Relaxed surfaces of TaSb3Zn8Ga4N16 (P1)

Miller indices refer to the conventional cell with roughly a = 6.6 Å, b = 11.3 Å, c = 5.3 Å, alpha = 90.0°, beta = 90.0°, gamma = 90.0°. A slab's termination, or an adsorbate's site, needn't be the most stable one. Unless it was free, the lattice is the bulk crystal's, which may come from another functional.

A (010) slab (4 Ga, 16 N, 3 Sb, 1 Ta and 8 Zn atoms), relaxed in r2SCAN with the first 16 atoms held:
32
Lattice="5.3319 0 0 0.0127 6.5755 0 0 0 24.3848" pbc="T T F"
N 4.706 0.011 10.31
Zn 2.661 0.05 10.331
Sb 2.677 3.36 10.318
N 4.676 3.392 10.36
N 1.95 4.963 11.245
N 2.044 1.735 11.289
Zn 5.33 1.697 11.273
Ga 5.335 4.986 11.264
Ga 2.669 1.727 13.134
Zn 2.672 5.023 13.134
N 4.723 5.055 13.11
N 4.617 1.65 13.178
N 1.936 0.151 14.014
Ta 5.324 0.077 14.066
N 2.046 3.327 14.078
Zn 5.327 3.353 14.057
N 4.679 1.688 7.463
N 4.597 4.994 7.486
Zn 2.792 1.688 7.693
Ga 2.79 4.99 7.761
N 1.947 0.009 8.303
Sb 5.27 0.064 8.344
Zn 5.311 3.328 8.303
N 2.011 3.378 8.4
N 4.691 0.125 15.96
Sb 2.617 3.379 16.047
Zn 2.662 0.076 16.12
N 4.625 3.324 16.085
Ga 0.128 1.721 16.611
Zn 0.138 5.013 16.671
N 1.934 1.741 16.917
N 2.024 5.005 16.921

A (010) slab (4 Ga, 16 N, 3 Sb, 1 Ta and 8 Zn atoms), relaxed in r2SCAN with the first 16 atoms held:
32
Lattice="5.3319 0 0 0.0127 6.5755 0 0 0 24.3885" pbc="T T F"
Zn 2.667 0.017 10.311
N 4.72 0.067 10.262
Sb 2.67 3.281 10.313
N 4.668 3.242 10.357
N 1.944 1.675 11.236
Zn 5.329 4.951 11.241
Ga 5.328 1.642 11.25
N 2.046 4.915 11.275
N 4.708 1.629 13.099
Zn 2.664 1.652 13.126
Ga 2.674 4.942 13.122
N 4.619 4.974 13.137
N 2.011 6.533 14.022
Sb 0.001 0 14.067
Zn 0.007 3.309 14.052
N 2.051 3.347 14.076
N 4.593 1.607 7.492
N 4.696 5.003 7.589
Ga 2.793 1.658 7.739
Zn 2.809 4.97 7.722
N 1.951 0.073 8.274
Zn 5.309 3.292 8.293
Ta 5.303 0.025 8.351
N 2.015 3.271 8.389
Sb 2.614 3.295 16.041
N 4.684 6.561 15.987
Zn 2.639 0.027 16.083
N 4.623 3.353 16.082
Ga 0.125 4.946 16.625
Zn 0.133 1.673 16.69
N 2.019 1.672 16.921
N 1.932 4.94 16.902

A (1-20) slab (12 Ga, 48 N, 9 Sb, 3 Ta and 24 Zn atoms), relaxed in r2SCAN with the first 32 atoms held:
96
Lattice="5.3319 0 0 -0.0215 17.3741 0 0 0 27.0711" pbc="T T F"
Zn 2.669 6.754 11.74
N 4.714 6.798 11.73
Zn 2.662 15.461 11.742
N 4.715 15.455 11.812
Zn 0.006 4.891 12.097
N 2.051 4.851 12.109
Ga -0.009 13.617 12.086
N 1.939 13.6 12.119
Zn 2.68 1.155 12.848
Ga 2.669 9.893 12.813
N 4.614 9.86 12.823
N 4.731 1.146 12.888
Sb 0.008 8.038 13.159
N 2.006 8.099 13.166
Ta -0.009 16.685 13.201
N 1.935 16.662 13.289
N 4.663 12.983 13.806
Sb 2.685 4.25 13.904
N 4.683 4.199 13.893
Sb 2.665 12.983 13.865
Ga 0.011 2.4 14.244
N 1.958 2.43 14.244
Zn -0.008 11.111 14.247
N 2.041 11.116 14.198
Zn 2.672 7.396 14.95
N 4.616 16.069 14.9
N 4.716 7.431 14.955
Ga 2.668 16.039 14.984
Zn 0.015 5.536 15.325
N 2.058 5.491 15.332
Zn -0.006 14.205 15.341
N 2.045 14.21 15.309
N 4.674 11.78 7.425
N 4.679 3.079 7.543
Zn 2.775 2.974 7.719
Zn 2.788 11.614 7.669
N 1.933 1.203 7.811
N 1.999 9.867 7.827
Ga 0.112 1.462 8.045
Zn 0.106 10.098 7.999
N 4.584 14.866 8.545
N 4.677 6.111 8.694
Sb 5.282 13.032 8.784
N 1.957 13.089 8.817
Ta 5.324 4.34 8.892
Zn 2.773 6.072 8.89
Ga 2.779 14.756 8.852
N 1.956 4.283 8.997
Sb 2.67 0.574 9.543
N 4.663 0.56 9.515
N 4.65 9.182 9.606
Sb 2.652 9.255 9.557
Ga 5.317 7.407 9.942
N 2.001 16.107 9.92
Zn 5.305 16.062 9.937
N 1.921 7.435 9.964
N 4.636 3.672 10.613
Ga 2.695 3.633 10.735
Zn 2.668 12.34 10.683
N 4.713 12.449 10.663
N 2.061 1.799 11.008
Zn -0.004 10.547 11.034
Zn 0.009 1.835 11.092
N 2.045 10.462 11.065
Zn 2.674 1.743 16.03
N 4.722 1.827 15.994
Zn 2.688 10.44 15.984
N 4.745 10.487 16.117
Ga 0.019 8.64 16.341
N 1.968 8.611 16.421
N 2.047 17.209 16.399
Zn 0.003 17.324 16.362
Ga 2.666 4.881 17.117
N 4.599 4.851 17.094
N 4.685 13.544 17.165
Zn 2.661 13.58 17.164
Sb -0.002 3.031 17.502
N 1.996 3.109 17.458
Ta 0.009 11.731 17.507
N 1.955 11.701 17.587
N 4.664 7.985 18.102
Zn 0.119 6.179 18.208
Sb 2.659 7.907 18.191
Ga 0.113 14.923 18.198
N 4.626 16.593 18.239
Sb 2.619 16.637 18.28
N 2.022 6.087 18.462
N 1.917 14.805 18.521
Ga 2.808 10.805 19.011
Zn 2.788 2.201 19.068
N 4.682 2.429 19.237
N 4.628 11.071 19.166
Zn 0.151 9.321 19.339
Zn 0.144 0.685 19.396
N 2.031 0.515 19.638
N 2.059 9.198 19.592

A (120) slab (12 Ga, 48 N, 9 Sb, 3 Ta and 24 Zn atoms), relaxed in r2SCAN with the first 32 atoms held:
96
Lattice="5.3319 0 0 0.0293 17.3156 0 0 0 27.1155" pbc="T T F"
Zn 0.019 0.729 11.745
N 2.063 0.742 11.788
Zn 0.025 9.405 11.76
N 2.075 9.373 11.76
Ga 2.687 2.572 12.107
N 4.632 2.587 12.139
Zn 2.702 11.273 12.152
N 4.753 11.313 12.155
Ga 0.022 6.275 12.829
N 1.97 6.31 12.84
Zn 0.041 14.95 12.865
N 2.086 14.968 12.903
Sb 2.696 8.129 13.189
N 4.694 8.071 13.198
Sb 2.719 16.832 13.229
N 4.718 16.829 13.281
N 2.024 3.189 13.828
Sb 0.026 3.192 13.89
Ta 0.034 11.898 13.922
N 1.978 11.988 13.932
N 4.733 5.058 14.221
Zn 2.69 5.059 14.256
N 4.659 13.669 14.277
Ga 2.711 13.757 14.294
Ga 0.016 0.13 15.006
N 1.963 0.125 14.977
N 2.071 8.738 14.985
Zn 0.022 8.787 14.983
N 4.731 1.965 15.329
N 4.758 10.708 15.347
Zn 2.687 1.981 15.371
Zn 2.705 10.638 15.351
N 2.055 4.411 7.437
N 2.072 13.061 7.485
Zn 0.169 4.562 7.705
Zn 0.161 13.164 7.699
N 4.646 14.926 7.824
N 4.704 6.273 7.988
Zn 2.802 6.085 8.056
Ga 2.829 14.669 8.055
N 1.951 1.318 8.547
N 2.037 9.955 8.611
N 4.655 3.089 8.834
Sb 2.65 3.15 8.796
Ga 0.148 1.424 8.86
Zn 0.136 10.039 8.876
Sb 2.681 11.773 8.888
N 4.687 11.85 8.966
N 2.043 15.56 9.527
Ta 0.016 6.935 9.622
N 1.975 7.004 9.624
Sb 0.049 15.548 9.559
Zn 2.677 0.118 9.932
N 4.7 0.074 9.923
N 4.606 8.72 9.99
Ga 2.682 8.766 9.972
N 2.073 3.729 10.676
Zn 0.025 3.849 10.702
Ga 0.044 12.483 10.736
N 1.992 12.465 10.661
N 4.758 14.325 11.016
Zn 2.694 5.63 11.051
N 4.744 5.727 11.075
Zn 2.711 14.294 11.108
Zn 0.037 5.733 16.009
N 2.087 14.326 16.039
N 2.083 5.7 16.101
Zn 0.034 14.398 16.065
Ga 2.709 7.536 16.379
Zn 2.733 16.194 16.416
N 4.775 16.307 16.448
N 4.655 7.566 16.455
Ga 0.019 11.268 17.15
N 1.957 11.301 17.13
Zn 0.015 2.582 17.193
N 2.04 2.636 17.191
N 4.686 13.041 17.498
Sb 2.689 13.117 17.546
Sb 2.701 4.473 17.558
N 4.696 4.463 17.588
N 2.017 8.177 18.141
Sb 5.343 8.255 18.231
Ga 2.815 1.291 18.271
Zn 2.811 9.98 18.25
Ta 5.359 16.903 18.272
N 2.005 16.953 18.291
N 4.713 10.077 18.513
N 4.613 1.357 18.56
Ga 0.151 5.356 19.059
Zn 0.158 13.958 19.091
N 1.969 5.1 19.293
N 2.05 13.726 19.284
Zn 2.819 6.86 19.413
Zn 2.835 15.481 19.4
N 4.722 15.665 19.529
N 4.73 6.966 19.63

A (1-10) slab (8 Ga, 32 N, 6 Sb, 2 Ta and 16 Zn atoms), relaxed in r2SCAN with the first 32 atoms held:
64
Lattice="5.3319 0 0 -0.0088 13.1012 0 0 0 24.4053" pbc="T T F"
N 4.659 5.724 10.227
Ga 2.666 2.479 10.297
N 4.61 2.451 10.318
Sb 2.661 5.743 10.282
Ga 2.664 8.997 10.341
N 4.612 8.998 10.252
Zn 2.657 12.263 10.309
N 4.701 12.302 10.285
Sb 0.004 0.839 11.231
N 2.002 0.899 11.217
N 2.037 4.087 11.207
N 2.041 7.375 11.246
Zn 5.32 4.099 11.255
Zn 5.322 7.38 11.278
Zn -0.006 10.619 11.255
N 2.039 10.585 11.279
Zn 2.668 0.817 13.133
N 4.712 0.852 13.126
Zn 2.671 4.072 13.142
N 4.724 4.09 13.21
Zn 2.668 7.333 13.185
N 4.718 7.338 13.226
Sb 2.672 10.603 13.172
N 4.671 10.552 13.178
Ga 0 2.441 14.07
N 1.948 2.437 14.106
Ta 0 5.706 14.121
Ga -0.002 8.967 14.098
N 1.945 8.994 14.088
N 2.046 12.243 14.116
Zn 0.002 12.283 14.095
N 1.944 5.713 14.212
Sb 2.66 0.851 7.359
N 4.65 4.175 7.568
N 4.685 7.431 7.556
N 4.669 10.654 7.62
N 4.6 0.808 7.748
Zn 2.769 4.096 7.715
Zn 2.787 7.412 7.738
Zn 2.772 10.701 7.844
Zn 5.307 2.553 8.347
Ga 5.293 5.768 8.298
N 1.919 5.767 8.405
Ta 5.312 9.029 8.405
Ga 5.314 12.268 8.38
N 1.915 12.353 8.389
N 2.002 2.44 8.457
N 1.949 9.039 8.513
N 4.65 2.4 15.917
N 4.669 9.006 15.939
Sb 2.643 2.416 16.019
N 4.616 5.672 15.95
N 4.593 12.186 16.012
Ga 2.663 12.28 16.016
Ga 2.666 5.67 16.127
Zn 2.64 8.901 16.058
Zn 0.121 0.729 16.585
Zn 0.128 7.343 16.65
Zn 0.15 4.051 16.662
N 1.94 10.644 16.665
N 2.008 7.268 16.834
N 2.021 0.753 16.854
N 2.05 4.045 16.942
Sb -0.002 10.587 17.038

A (130) slab (16 Ga, 64 N, 12 Sb, 4 Ta and 32 Zn atoms), relaxed in r2SCAN with the first 64 atoms held:
128
Lattice="5.3319 0 0 0.042 22.7048 0 0 0 29.6682" pbc="T T F"
N 2.024 6.229 12.305
N 4.733 8.138 12.338
Zn 0.011 0.591 12.411
N 2.056 0.616 12.444
Sb 2.69 2.509 12.412
Sb 0.026 6.243 12.365
Zn 2.69 8.145 12.372
Zn 0.022 11.944 12.381
N 2.071 11.896 12.392
Zn 2.705 13.831 12.393
N 4.758 13.899 12.375
Zn 0.037 17.643 12.374
N 2.088 17.611 12.38
Zn 2.714 19.551 12.406
N 4.765 19.591 12.402
N 4.688 2.515 12.463
Ga 0.016 3.447 14.041
N 1.963 3.437 14.014
Zn 2.687 5.334 14.049
N 4.731 5.31 14.011
Zn 0.032 9.12 14
N 2.076 9.142 14.04
Ga 2.7 10.999 14.008
N 4.644 11.019 14.036
Ga 0.034 14.772 14.016
N 1.982 14.808 14.02
N 4.706 16.604 14.039
Sb 2.708 16.66 14.019
Ta 0.047 20.499 14.026
N 1.991 20.59 14.019
N 4.671 22.306 14.04
Ga 2.724 22.395 14.04
Zn 0.008 0.64 15.65
Sb 0.039 11.945 15.641
N 2.036 11.93 15.581
Zn 2.703 13.847 15.647
N 4.746 13.84 15.613
N 4.771 19.6 15.65
N 2.059 0.608 15.655
Zn 2.685 2.548 15.682
N 4.736 2.588 15.677
Zn 0.024 6.293 15.686
N 2.069 6.318 15.72
Sb 2.703 8.21 15.687
N 4.701 8.217 15.739
Zn 0.035 17.645 15.656
N 2.084 17.598 15.668
Zn 2.718 19.532 15.668
Ta 0.017 3.496 17.301
N 1.961 3.587 17.294
N 4.642 5.303 17.315
Ga 2.695 5.392 17.315
Ga 0.028 9.149 17.316
N 1.976 9.139 17.289
Zn 2.7 11.036 17.324
N 4.744 11.012 17.286
Zn 0.045 14.822 17.276
N 2.089 14.843 17.315
Ga 2.712 16.701 17.283
N 4.657 16.721 17.311
Ga 0.047 20.473 17.291
N 1.995 20.51 17.296
N 4.719 22.306 17.314
Sb 2.721 22.362 17.294
N 2.073 20.449 7.5
N 4.648 22.345 7.474
Zn 0.165 20.612 7.7
Ga 2.837 22.133 7.737
N 1.984 0.618 8.969
Sb 5.31 0.667 9.031
N 4.708 2.509 9.075
N 2.067 11.911 9.086
Sb 2.694 19.441 9.105
N 4.716 13.852 9.249
N 2.048 17.603 9.181
N 4.699 19.524 9.173
Zn 2.822 2.358 9.277
Zn 0.181 12.12 9.309
Zn 2.815 13.677 9.366
Zn 0.147 17.735 9.423
Zn 0.014 3.471 10.639
N 2.046 3.471 10.741
Sb 2.66 10.941 10.666
N 4.667 10.876 10.695
Ta 0.03 14.815 10.728
N 1.989 14.888 10.722
Ga 2.697 16.684 10.731
N 2.007 20.453 10.722
N 4.781 22.343 10.704
N 4.649 5.348 10.761
N 1.977 9.087 10.779
N 4.621 16.638 10.763
Ga 0.054 20.498 10.779
Zn 2.74 22.318 10.792
Ga 2.837 5.176 10.987
Ga 0.168 9.246 11.026
Zn 0.173 0.733 18.696
Zn 2.835 19.441 18.661
N 2.061 0.571 18.896
N 4.735 2.556 18.947
Zn 0.048 6.365 18.93
Zn 2.717 8.162 18.942
N 4.765 8.29 18.947
N 2.027 17.654 18.885
Sb 5.35 17.732 18.933
N 4.74 19.583 18.87
N 2.097 6.254 18.956
Zn 0.026 11.967 19
N 2.05 12.025 18.986
Sb 2.703 13.903 18.985
N 4.699 13.889 19.04
Zn 2.71 2.395 19.081
Ga 0.171 3.607 20.318
Ga 2.829 10.904 20.297
Ga 0.156 15.048 20.311
Zn 2.826 16.591 20.376
N 1.976 3.438 20.602
Ta 0.019 9.225 20.623
N 1.995 9.282 20.63
N 4.627 11.015 20.57
N 1.975 14.841 20.577
N 4.737 16.739 20.556
Sb 2.672 5.284 20.679
N 4.676 5.25 20.665
Zn 0.175 6.497 22.015
Zn 2.831 8.03 21.977
N 4.718 8.242 22.089
N 2.06 6.292 22.233
